Relaxed surfaces of LaNb3O6 (P63/mcm)

Miller indices refer to the conventional cell with roughly a = 5.1 Å, c = 12.2 Å. A slab's termination, or an adsorbate's site, needn't be the most stable one. Unless it was free, the lattice is the bulk crystal's, which may come from another functional.

A (21-33) slab (14 La, 42 Nb and 84 O atoms), relaxed in r2SCAN with the first 53 atoms held:
140
Lattice="13.2761 0 0 -0.9666 13.3688 0 0 0 26.2806" pbc="T T F"
Nb 0.586 5.479 11.264
O 12.33 6.96 11.31
O 1.457 12.917 11.258
O 8.423 6.995 11.506
Nb 6.899 8.484 11.529
O 6.011 1.077 11.571
La 10.376 5.55 11.662
Nb 0.577 2.616 11.795
O 12.33 4.104 11.818
O 1.465 10.022 11.753
O 8.423 4.139 12.014
Nb 6.89 5.621 12.06
O 5.053 11.551 12.066
O 12.338 1.209 12.313
O 1.457 7.134 12.287
Nb -0.389 13.079 12.311
La 3.738 1.23 12.43
O 8.415 1.251 12.547
Nb 6.899 2.75 12.549
O 5.053 8.695 12.574
O 1.457 4.278 12.795
Nb -0.381 10.209 12.801
O 11.363 11.69 12.847
O 7.456 11.725 13.043
O 5.045 5.807 13.107
Nb 5.932 13.213 13.066
La 9.41 10.279 13.199
O 1.465 1.383 13.29
Nb -0.389 7.345 13.331
O 11.363 8.834 13.355
O 5.053 2.912 13.603
O 7.456 8.869 13.551
Nb 5.924 10.35 13.597
Nb 12.887 4.44 13.848
O 0.49 11.864 13.824
O 11.371 5.939 13.85
La 2.772 5.96 13.967
O 5.053 0.056 14.111
O 7.448 5.981 14.084
Nb 5.932 7.48 14.086
Nb 12.895 1.569 14.338
O 0.49 9.008 14.332
O 11.363 3.051 14.384
O 7.456 3.086 14.579
Nb 5.932 4.574 14.603
O 4.078 10.537 14.644
La 9.41 1.64 14.736
O 0.498 6.113 14.827
O 11.363 0.195 14.892
Nb 11.92 12.075 14.868
O 7.456 0.23 15.087
Nb 5.924 1.711 15.134
O 4.086 7.641 15.139
O 10.285 0.522 7.928
O 2.694 4.93 7.949
Nb 8.7 1.641 7.955
O 7.023 7.926 8.112
O -0.017 10.623 8.206
Nb 1.459 9.377 8.335
O 9.256 10.804 8.29
La 5.37 0.366 8.365
Nb 7.928 12.313 8.547
O 3.264 1.049 8.598
O 6.912 5.032 8.597
Nb 1.586 6.455 8.772
O 0.042 7.952 8.776
La 11.148 9.463 8.799
O 6.917 2.056 8.998
Nb 7.79 9.429 8.986
O 9.407 8.055 9.076
O 0.142 5.091 9.235
O 2.491 10.857 9.151
Nb 1.668 3.706 9.298
La 4.737 5.213 9.364
Nb 7.897 6.645 9.456
O 9.325 5.189 9.575
O 6.021 12.582 9.552
Nb 1.661 0.791 9.748
O 0.131 2.239 9.677
O 2.436 8.118 9.699
O 9.332 2.274 9.879
Nb 7.861 3.791 9.949
La 11.372 0.879 10.047
O 6.006 9.721 10.064
Nb 0.598 11.306 10.206
O -0.907 12.782 10.214
O 2.495 5.351 10.397
Nb 7.862 0.898 10.544
O 6.033 6.823 10.536
O 8.443 12.772 10.494
O 2.463 2.474 10.799
Nb 0.575 8.33 10.793
O 12.334 9.868 10.779
La 3.738 9.85 10.942
O 6.017 3.972 11.027
O 8.417 9.887 10.984
Nb 6.905 11.384 11.025
O 0.47 3.219 15.384
Nb 11.902 9.169 15.377
O 10.392 10.683 15.405
La 1.787 10.65 15.508
O 4.043 4.736 15.622
O 6.485 10.698 15.609
Nb 4.967 12.231 15.602
O 0.475 0.373 15.867
Nb 11.951 6.296 15.882
O 10.362 7.779 15.883
O 4.05 1.896 16.02
O 6.465 7.79 16.171
Nb 4.964 9.256 16.193
La 8.434 6.294 16.275
O -0.479 10.837 16.341
Nb 11.915 3.365 16.432
O 10.431 4.935 16.524
O 6.496 4.927 16.602
Nb 4.947 6.386 16.666
O 3.108 12.443 16.692
O 10.457 2.024 16.803
Nb 11.89 0.528 16.939
O 12.671 7.979 16.879
La 1.784 1.986 17.063
O 6.347 2.129 17.182
Nb 4.886 3.526 17.157
O 3.128 9.732 17.22
O 9.406 12.529 17.319
Nb 11.007 11.126 17.395
O 12.699 5.049 17.518
Nb 4.908 0.723 17.641
La 7.648 11.126 17.601
O 5.516 12.625 17.625
O 12.865 2.165 17.781
Nb 10.863 8.261 17.808
O 4.454 5.258 18.141
O 9.535 9.768 18.078
Nb 4.107 11.204 18.062
O 5.594 9.953 18.177
O 11.793 12.635 18.273
O 3.791 2.271 18.429
Nb 11.071 5.585 18.441
O 9.466 6.642 18.426

A (21-31) slab (14 La, 42 Nb and 84 O atoms), relaxed in r2SCAN with the first 55 atoms held:
140
Lattice="13.2761 0 0 -4.8331 12.502 0 0 0 27.9945" pbc="T T F"
O 2.792 12.031 11.783
O -1.115 12.217 11.852
Nb 7.215 4.161 11.958
O -2.56 8.605 12.047
O 10.028 0.458 12.131
Nb 0.261 4.879 12.227
O 3.767 9.311 12.312
La 8.443 9.423 12.354
O -0.157 9.534 12.396
Nb 8.182 1.465 12.481
O -1.585 5.885 12.577
O 6.17 10.24 12.66
Nb 1.228 2.182 12.75
O 4.725 6.628 12.855
O 0.818 6.814 12.925
Nb 4.324 11.237 13.034
O -0.619 3.171 13.148
O 7.128 7.557 13.204
La 0.838 11.615 13.176
Nb -2.648 11.994 13.317
O 5.692 3.914 13.426
O 1.785 4.1 13.496
Nb 5.282 8.546 13.601
O 0.34 0.488 13.691
O 8.095 4.843 13.774
Nb -1.672 9.264 13.87
O 6.666 1.194 13.956
La 11.343 1.306 13.997
O 2.743 1.417 14.039
Nb 6.249 5.849 14.124
O -3.519 10.27 14.22
O 9.07 2.123 14.304
Nb -0.706 6.567 14.393
O 2.792 11.013 14.499
O -1.115 11.199 14.569
Nb 7.224 3.12 14.677
La 3.738 3.498 14.819
O -2.552 7.556 14.791
O 5.195 11.942 14.847
Nb 0.252 3.877 14.961
O 3.759 8.299 15.069
O -0.149 8.485 15.139
Nb 8.182 0.429 15.244
O -1.593 4.873 15.334
O 6.162 9.228 15.417
Nb 1.228 1.147 15.513
O 4.733 5.579 15.599
La 9.41 5.691 15.641
O 0.81 5.802 15.682
Nb 4.316 10.234 15.768
O -0.619 2.153 15.864
O 7.136 6.508 15.947
Nb -2.639 10.952 16.037
O 5.692 2.896 16.142
O 1.785 3.082 16.212
Nb 2.072 1.531 7.981
O 0.31 2.298 8.21
O 2.81 3.247 8.526
Nb -1.745 11.274 8.483
O 6.58 3.284 8.61
O -3.569 12.295 8.792
O 9.039 4.227 8.946
Nb -0.777 8.629 9.03
O 7.677 0.61 9.138
O 3.648 0.704 9.076
La 12.192 0.629 9.338
Nb 7.278 4.955 9.254
O -2.551 9.606 9.299
O 10.036 1.426 9.5
Nb 0.207 5.926 9.54
O -0.234 10.508 9.595
Nb 8.231 2.317 9.706
O 3.844 10.381 9.704
O -1.641 6.881 9.846
La 4.7 2.737 9.937
Nb 1.18 3.273 9.975
O 6.152 11.331 10.055
O 0.808 7.835 10.171
O 4.706 7.683 10.253
Nb 4.273 12.189 10.295
O -0.65 4.194 10.387
Nb 2.173 0.473 10.596
O 5.719 4.934 10.62
O 7.1 8.607 10.611
O 1.774 5.15 10.708
La 10.366 5.004 10.771
Nb 5.293 9.594 10.807
O 0.333 1.516 10.964
O 8.075 5.863 10.955
Nb -1.681 10.293 11.105
O 6.698 2.246 11.214
O 2.713 2.428 11.27
Nb 6.238 6.913 11.353
La 2.785 7.309 11.479
O -3.516 11.301 11.526
O 9.04 3.16 11.552
Nb -0.723 7.611 11.67
Nb 5.291 7.495 16.323
O 8.096 3.819 16.476
La 1.775 7.887 16.461
O -4.463 11.979 16.471
O 6.698 0.179 16.73
Nb -1.68 8.232 16.671
O 2.702 0.381 16.806
Nb 6.256 4.822 16.882
O 9.079 1.098 17.041
O -3.511 9.255 16.995
Nb -0.722 5.562 17.174
La 7.465 10.082 17.225
O 2.792 9.966 17.296
O -1.126 10.181 17.338
Nb 7.227 2.144 17.396
O 10.769 6.467 17.414
O 5.221 10.906 17.621
Nb 0.244 2.859 17.657
O 3.714 7.233 17.838
O -0.112 7.394 17.776
O 11.742 3.789 18.02
Nb 3.397 11.838 18.043
La -0.086 12.306 18.048
O 6.206 8.223 18.153
Nb 1.186 0.215 18.29
O 4.691 4.544 18.284
O 0.857 4.714 18.347
Nb 4.363 9.151 18.452
O 12.671 1.177 18.561
La 10.455 1.971 18.68
O 7.094 5.506 18.719
Nb -2.699 10.13 18.71
O 5.696 1.921 18.913
O 1.783 2.101 18.89
Nb 5.306 6.481 18.995
O 8.78 10.918 19.018
O 8.137 2.832 19.197
La 2.747 4.101 19.342
O -2.028 11.882 19.369
Nb 6.276 3.835 19.543
O 1.767 11.888 19.479
O 9.077 0.342 19.797
Nb 7.308 1.137 20.013

A (10-10) slab (6 La, 18 Nb and 36 O atoms), relaxed in r2SCAN:
60
Lattice="5.0661 0 0 0 12.2714 0 0 0 27.3659" pbc="T T F"
O 1.867 1.717 7.872
O 1.867 4.419 7.872
O 3.199 7.853 7.872
O 3.199 10.555 7.872
Nb 3.274 3.068 7.964
Nb 1.792 9.204 7.964
Nb 0.806 3.068 9.206
Nb 4.26 9.204 9.206
O 4.235 1.773 9.308
O 4.235 4.362 9.308
O 0.831 7.909 9.308
O 0.831 10.498 9.308
La 2.533 0 9.371
La 2.533 6.136 9.371
O 1.682 1.79 10.742
O 1.682 4.346 10.742
O 3.384 7.926 10.742
O 3.384 10.481 10.742
Nb 3.393 3.068 10.785
Nb 1.673 9.204 10.785
O 4.226 1.77 12.234
Nb 0.852 3.068 12.196
O 4.226 4.366 12.234
O 0.84 7.906 12.234
Nb 4.214 9.204 12.196
O 0.84 10.501 12.234
La 0 0 13.683
O 1.669 1.767 13.683
Nb 3.356 3.068 13.683
O 1.669 4.368 13.683
La 0 6.136 13.683
O 3.397 7.903 13.683
Nb 1.71 9.204 13.683
O 3.397 10.504 13.683
O 4.226 1.77 15.132
O 4.226 4.366 15.132
O 0.84 7.906 15.132
O 0.84 10.501 15.132
Nb 0.852 3.068 15.169
Nb 4.214 9.204 15.169
O 1.682 1.79 16.624
Nb 3.393 3.068 16.581
O 1.682 4.346 16.624
O 3.384 7.926 16.624
Nb 1.673 9.204 16.581
O 3.384 10.481 16.624
La 2.533 0 17.994
La 2.533 6.136 17.994
O 4.235 1.773 18.058
O 4.235 4.362 18.058
O 0.831 7.909 18.058
O 0.831 10.498 18.058
Nb 0.806 3.068 18.16
Nb 4.26 9.204 18.16
Nb 3.274 3.068 19.402
Nb 1.792 9.204 19.402
O 1.867 1.717 19.494
O 1.867 4.419 19.494
O 3.199 7.853 19.494
O 3.199 10.555 19.494

A (11-23) slab (10 La, 30 Nb and 60 O atoms), relaxed in r2SCAN with the first 39 atoms held:
100
Lattice="8.7748 0 0 4.3874 14.4338 0 0 0 26.2412" pbc="T T F"
O 8.775 2.832 11.543
O 2.937 2.821 11.561
O 5.838 2.821 11.561
Nb 7.299 8.273 11.941
Nb 10.25 8.273 11.941
O 5.838 9.823 11.908
O 8.775 9.812 11.926
O 11.712 9.823 11.908
Nb 4.387 8.261 11.961
La 4.387 11.767 12.127
Nb 2.912 0.826 12.313
Nb 5.863 0.826 12.313
Nb 8.775 0.838 12.294
O 5.838 13.71 12.346
O 8.775 13.722 12.328
O 11.712 13.71 12.346
O 4.387 6.268 12.711
O 7.324 6.279 12.693
O 10.225 6.279 12.693
La 4.387 3.883 13.204
O 1.45 1.487 13.715
O 4.387 1.498 13.697
O 7.324 1.487 13.715
Nb 2.912 6.94 14.095
Nb 5.863 6.94 14.095
Nb 8.775 6.928 14.114
O 4.387 8.478 14.08
O 7.324 8.489 14.062
O 10.225 8.489 14.062
La 8.775 10.433 14.281
Nb 8.775 13.938 14.447
O 4.387 12.388 14.482
O 7.324 12.377 14.5
O 10.225 12.377 14.5
Nb 5.863 13.926 14.467
Nb 11.687 13.926 14.467
O 2.937 4.945 14.847
O 5.838 4.945 14.847
O 8.775 4.934 14.864
O 1.458 1.774 7.979
O 7.316 1.774 7.979
O 4.387 1.944 8.002
Nb 8.775 3.343 8.002
Nb 2.923 3.374 8.022
Nb 5.852 3.374 8.022
La 8.775 0.036 8.095
O 4.387 8.877 8.531
O 7.288 8.983 8.564
O 10.261 8.983 8.564
La 4.387 6.678 8.98
O 1.458 4.167 9.317
O 7.317 4.167 9.317
O 4.387 4.161 9.353
Nb 8.775 9.571 9.756
Nb 5.885 9.664 9.763
Nb 11.664 9.664 9.763
O 4.387 11.17 9.805
O 7.357 11.156 9.851
O 10.193 11.156 9.851
Nb 4.387 2.151 10.129
O 2.933 0.588 10.201
O 5.842 0.588 10.201
O 8.775 0.564 10.202
Nb 1.496 2.147 10.163
Nb 7.279 2.147 10.163
La 8.775 12.898 10.178
O 2.943 7.625 10.535
O 5.831 7.625 10.535
O 8.775 7.605 10.57
La 8.775 5.257 11.036
La 8.775 2.529 15.358
O 8.775 0.168 15.822
O 2.941 0.139 15.867
O 5.834 0.139 15.867
Nb 7.301 5.64 16.247
Nb 10.249 5.64 16.247
O 2.959 7.144 16.197
O 5.816 7.144 16.197
O 8.775 7.078 16.171
Nb 4.387 5.58 16.271
La 4.387 9.244 16.323
O 5.786 11.06 16.52
O 8.775 11.112 16.528
O 11.763 11.06 16.52
Nb 7.273 12.525 16.64
Nb 10.277 12.525 16.64
Nb 4.387 12.62 16.65
O 1.459 3.547 17.094
O 7.315 3.547 17.094
O 4.387 3.557 17.061
La 4.387 1.055 17.453
O 5.869 13.206 17.83
O 11.681 13.206 17.83
O 8.775 13.309 17.86
Nb 2.885 4.331 18.351
Nb 5.889 4.331 18.351
Nb 8.775 4.363 18.373
O 4.387 5.684 18.433
O 7.308 5.76 18.356
O 10.241 5.76 18.356

A (21-32) slab (14 La, 42 Nb and 84 O atoms), relaxed in r2SCAN:
140
Lattice="13.2761 0 0 3.8665 12.8339 0 0 0 27.4977" pbc="T T F"
O 10.357 11.563 7.95
Nb 2.972 4.767 8.251
O 2.041 6.477 8.313
O 9.542 8.816 8.498
O 12.881 10.822 8.597
Nb 2.101 2.02 8.747
Nb 11.883 12.468 8.724
O 1.214 3.942 8.919
O 4.524 5.755 8.911
O 8.59 6.079 9.037
O 11.864 8.014 9.113
La 13.102 6.059 9.201
Nb 10.99 9.826 9.174
La 8.466 12.258 9.158
Nb 5.04 12.177 9.287
O 13.626 1.222 9.403
O 3.648 3.21 9.48
O 7.57 3.435 9.513
O 10.951 5.401 9.665
Nb 9.988 7.24 9.744
Nb 4.095 9.514 9.801
O 6.596 0.629 9.897
O 16.456 11.381 9.942
O 2.768 0.528 10.12
O 9.969 2.697 10.175
Nb 9.131 4.591 10.238
Nb 3.14 6.814 10.171
O 15.522 8.687 10.437
La 5.698 4.393 10.464
O 9.55 10.747 10.512
O 12.873 12.784 10.535
O 5.73 10.642 10.561
La 14.195 10.707 10.615
Nb 8.159 1.911 10.734
Nb 2.154 4.003 10.832
O 14.571 5.969 11.004
O 4.69 7.935 11.075
O 8.581 8.065 11.079
O 11.927 10.066 11.127
Nb 1.221 1.305 11.347
Nb 11.059 11.999 11.372
O 13.615 3.235 11.574
O 3.684 5.262 11.596
O 7.62 5.349 11.569
O 10.964 7.339 11.697
Nb 10.118 9.266 11.893
Nb 4.14 11.46 11.889
La 11.309 2.572 12.048
O 6.654 2.663 12.044
O 12.669 0.533 12.111
O 2.733 2.52 12.235
O 9.984 4.61 12.215
La 6.631 8.965 12.158
Nb 9.139 6.538 12.434
Nb 3.153 8.711 12.401
O 15.583 10.657 12.603
O 9.542 12.767 12.613
O 9.034 1.936 12.699
O 5.653 12.654 12.774
Nb 2.2 6.027 12.902
Nb 8.155 3.856 12.957
O 14.583 7.951 13.123
O 4.696 9.922 13.249
O 8.583 10.037 13.161
O 11.947 12.061 13.284
Nb 7.215 1.162 13.441
Nb 1.227 3.332 13.493
La 3.738 0.874 13.749
O 13.626 5.262 13.667
La 12.309 7.291 13.749
O 7.621 7.364 13.71
O 3.722 7.218 13.788
O 10.993 9.319 13.83
Nb 10.116 11.249 14.005
Nb 0.262 0.585 14.056
O 12.671 2.52 14.214
O 6.647 4.659 14.248
O 2.76 4.544 14.337
O 10.036 6.631 14.374
Nb 16.464 10.725 14.541
Nb 9.142 8.554 14.595
O 5.69 1.928 14.724
O 15.585 12.646 14.798
O 1.801 1.814 14.884
O 9.036 3.924 14.895
Nb 8.19 5.871 15.097
Nb 15.48 8.043 15.063
La 4.712 5.617 15.34
O 14.635 9.971 15.283
O 8.61 12.061 15.263
O 8.083 1.215 15.387
La 13.31 12.01 15.449
O 4.689 11.918 15.453
Nb 7.203 3.121 15.608
Nb 14.501 5.315 15.605
O 13.655 7.242 15.801
O 3.723 9.232 15.928
O 7.659 9.32 15.902
O 11.004 11.347 15.924
Nb 13.559 2.582 16.126
Nb 6.255 0.442 16.151
O 12.692 4.515 16.371
O 2.762 6.517 16.418
O 6.653 6.646 16.423
O 10.048 8.612 16.494
Nb 9.189 10.578 16.666
Nb 16.46 12.67 16.763
O 5.613 3.94 16.937
La 10.424 3.874 16.883
O 11.746 1.797 16.963
O 1.793 3.834 16.986
La 5.645 10.188 17.034
O 9.096 5.894 17.061
Nb 8.203 7.767 17.326
Nb 15.488 9.99 17.26
O 14.65 11.884 17.323
O 4.708 1.219 17.378
O 0.88 1.118 17.601
O 8.163 3.2 17.555
Nb 7.248 5.067 17.697
Nb 14.63 7.341 17.754
O 13.668 9.18 17.833
O 3.773 11.146 17.985
O 7.695 11.371 18.018
O 7.126 0.525 18.095
Nb 6.303 2.405 18.211
La 2.877 2.324 18.34
Nb 13.629 4.755 18.324
La 11.517 8.523 18.296
O 12.754 6.568 18.384
O 2.753 8.502 18.46
O 6.819 8.826 18.587
O 10.129 10.64 18.578
Nb 12.736 2.113 18.774
Nb 9.242 12.561 18.751
O 11.738 3.759 18.901
O 1.801 5.766 18.999
O 9.302 8.104 19.184
Nb 8.371 9.814 19.247
O 0.986 3.018 19.548

A (10-11) slab (12 La, 36 Nb and 72 O atoms), relaxed in r2SCAN:
120
Lattice="5.0661 0 0 0 26.0643 0 0 0 28.0339" pbc="T T F"
Nb 1.779 8.738 7.921
O 1.901 0.512 8.07
O 4.369 13.602 8.065
O 1.331 22.68 8.126
O 3.295 9.905 8.194
Nb 3.296 1.772 8.597
Nb 0.711 14.853 8.614
O 0.823 7.119 8.699
O 1.888 3.092 8.937
La 4.872 11.484 8.949
O 3.307 20.173 8.897
O 4.372 16.167 8.972
La 2.502 24.434 8.979
Nb 4.21 8.191 9.198
Nb 1.797 21.255 9.287
O 4.257 0.121 9.453
O 1.654 13.191 9.455
O 0.817 9.429 9.658
Nb 0.826 1.385 9.769
Nb 3.301 14.46 9.787
O 3.275 22.482 9.963
O 3.36 6.485 10.102
O 0.793 19.583 10.137
O 4.247 2.589 10.278
O 1.661 15.652 10.302
Nb 1.667 7.722 10.541
Nb 4.153 20.755 10.645
O 4.186 12.737 10.808
O 1.709 25.739 10.804
La 2.499 4.306 10.853
La 5.01 17.374 10.896
O 3.373 8.95 10.997
O 0.793 21.949 11.041
Nb 3.417 0.884 11.266
Nb 0.833 13.941 11.279
O 0.851 5.986 11.47
O 1.713 2.12 11.625
O 4.198 15.177 11.646
O 3.366 19.007 11.562
Nb 4.228 7.209 11.916
Nb 1.678 20.228 12.008
O 1.672 12.241 12.217
O 4.251 25.257 12.223
O 0.845 8.43 12.373
O 3.371 21.427 12.495
Nb 0.879 0.425 12.606
Nb 3.362 13.473 12.615
O 3.358 5.499 12.83
O 0.823 18.502 12.906
La 2.514 10.067 12.983
La 5.062 23.105 13.02
O 4.25 1.632 13.062
O 1.671 14.673 13.082
Nb 1.667 6.703 13.305
Nb 4.205 19.713 13.395
O 4.181 11.749 13.58
O 1.691 24.773 13.593
O 3.358 7.94 13.725
O 0.823 20.956 13.813
Nb 0.802 12.967 14.017
Nb 3.379 25.999 14.017
O 0.823 4.977 14.221
O 3.358 17.994 14.309
O 1.691 1.161 14.441
O 4.181 14.184 14.454
Nb 4.205 6.221 14.638
Nb 1.667 19.231 14.729
La 5.062 2.829 15.014
O 1.671 11.26 14.952
O 4.25 24.302 14.971
O 0.823 7.431 15.128
La 2.514 15.867 15.051
O 3.358 20.435 15.204
Nb 3.362 12.46 15.419
Nb 0.879 25.509 15.428
O 3.371 4.506 15.539
O 0.845 17.504 15.661
O 4.251 0.677 15.811
O 1.672 13.692 15.817
Nb 1.678 5.706 16.026
Nb 4.228 18.725 16.118
O 4.198 10.756 16.388
O 1.713 23.814 16.409
O 3.366 6.927 16.471
O 0.851 19.947 16.564
Nb 0.833 11.992 16.755
Nb 3.417 25.049 16.767
O 0.793 3.984 16.993
O 3.373 16.983 17.037
La 5.01 8.56 17.138
O 1.709 0.195 17.23
O 4.186 13.197 17.226
La 2.499 21.628 17.181
Nb 4.153 5.179 17.389
Nb 1.667 18.212 17.493
O 1.661 10.282 17.732
O 4.247 23.345 17.755
O 0.793 6.351 17.897
O 3.36 19.448 17.932
O 3.275 3.452 18.07
Nb 3.301 11.473 18.247
Nb 0.826 24.548 18.264
O 0.817 16.505 18.376
O 1.654 12.743 18.579
O 4.257 25.813 18.581
Nb 1.797 4.678 18.747
Nb 4.21 17.743 18.836
La 2.502 1.499 19.055
O 3.307 5.761 19.137
O 4.372 9.766 19.061
La 4.872 14.449 19.085
O 1.888 22.842 19.097
O 0.823 18.814 19.335
Nb 0.711 11.081 19.42
Nb 3.296 24.162 19.437
O 3.295 16.029 19.84
O 1.331 3.254 19.908
O 4.369 12.331 19.969
O 1.901 25.422 19.964
Nb 1.779 17.195 20.113

A (11-24) slab (12 La, 36 Nb and 72 O atoms), relaxed in r2SCAN with the first 46 atoms held:
120
Lattice="8.7748 0 0 0 15.9139 0 0 0 27.0781" pbc="T T F"
O 0 5.94 11.445
O 2.937 5.954 11.429
O 5.838 5.954 11.429
O 1.45 2.336 11.727
O 4.387 2.322 11.743
O 7.324 2.336 11.727
La 4.387 7.85 11.909
La 4.387 15.807 11.909
O 1.45 13.364 12.091
O 4.387 13.377 12.074
O 7.324 13.364 12.091
O 2.937 9.746 12.388
O 5.838 9.746 12.388
O 0 9.76 12.372
Nb 4.387 11.3 12.548
Nb 1.476 11.286 12.566
Nb 7.299 11.286 12.566
Nb 0 2.787 13.222
Nb 2.912 2.801 13.205
Nb 5.863 2.801 13.205
O 1.45 4.341 13.382
O 4.387 4.327 13.398
O 7.324 4.341 13.382
O 0 0.71 13.696
O 2.937 0.723 13.68
O 5.838 0.723 13.68
La 0 6.237 13.862
La 0 14.194 13.862
O 0 11.765 14.028
O 2.937 11.751 14.044
O 5.838 11.751 14.044
O 1.45 8.133 14.342
O 4.387 8.147 14.326
O 7.324 8.133 14.342
Nb 0 9.688 14.501
Nb 2.912 9.673 14.519
Nb 5.863 9.673 14.519
Nb 1.476 1.188 15.158
Nb 4.387 1.174 15.176
Nb 7.299 1.188 15.158
O 2.937 2.728 15.335
O 5.838 2.728 15.335
O 0 2.715 15.352
O 1.45 15.024 15.633
O 4.387 15.011 15.649
O 7.324 15.024 15.633
O 4.387 0.544 7.872
O 4.387 5.312 7.969
O 1.48 5.553 7.989
O 7.295 5.553 7.989
La 4.387 11.498 8.166
O 1.461 0.565 8.285
O 7.314 0.565 8.285
La 4.387 3.04 8.254
O 2.92 13.176 8.338
O 5.855 13.176 8.338
O 0 13.274 8.419
Nb 4.387 14.823 8.684
Nb 1.463 14.689 8.785
Nb 7.312 14.689 8.785
Nb 0 5.995 9.253
Nb 2.895 6.033 9.267
Nb 5.879 6.033 9.267
O 4.387 7.478 9.518
O 1.42 7.538 9.559
O 7.355 7.538 9.559
La 0 1.618 9.805
O 2.933 3.925 9.805
O 5.841 3.925 9.805
O 0 3.977 9.815
La 0 9.214 10.114
O 0 15.048 10.24
O 2.934 15.015 10.213
O 5.841 15.015 10.213
O 4.387 11.342 10.382
O 1.448 11.358 10.407
O 7.327 11.358 10.407
Nb 0 12.916 10.591
Nb 2.9 12.908 10.62
Nb 5.875 12.908 10.62
Nb 1.478 4.424 11.266
Nb 4.387 4.41 11.297
Nb 7.297 4.424 11.266
La 4.387 12.596 15.803
La 4.387 4.538 15.893
O 1.454 10.16 16.012
O 4.387 10.162 15.969
O 7.321 10.16 16.012
O 0 6.532 16.277
O 2.936 6.511 16.285
O 5.839 6.511 16.285
Nb 1.484 8.055 16.466
Nb 4.387 8.079 16.48
Nb 7.291 8.055 16.466
Nb 0 15.45 17.131
Nb 2.912 15.52 17.118
Nb 5.863 15.52 17.118
O 4.387 1.051 17.238
O 1.427 1.108 17.279
O 7.348 1.108 17.279
O 0 13.329 17.581
La 0 3.111 17.706
La 0 10.933 17.676
O 2.927 13.323 17.656
O 5.847 13.323 17.656
O 2.906 8.397 17.944
O 5.869 8.397 17.944
O 0 8.507 17.947
O 1.407 4.911 18.246
O 7.368 4.911 18.246
O 4.387 4.995 18.193
Nb 0 6.431 18.313
Nb 2.898 6.435 18.337
Nb 5.876 6.435 18.337
Nb 1.504 13.909 19.015
Nb 7.271 13.909 19.015
Nb 4.387 13.968 19.037
O 2.918 15.348 19.212
O 5.856 15.348 19.212
O 0 15.245 19.287
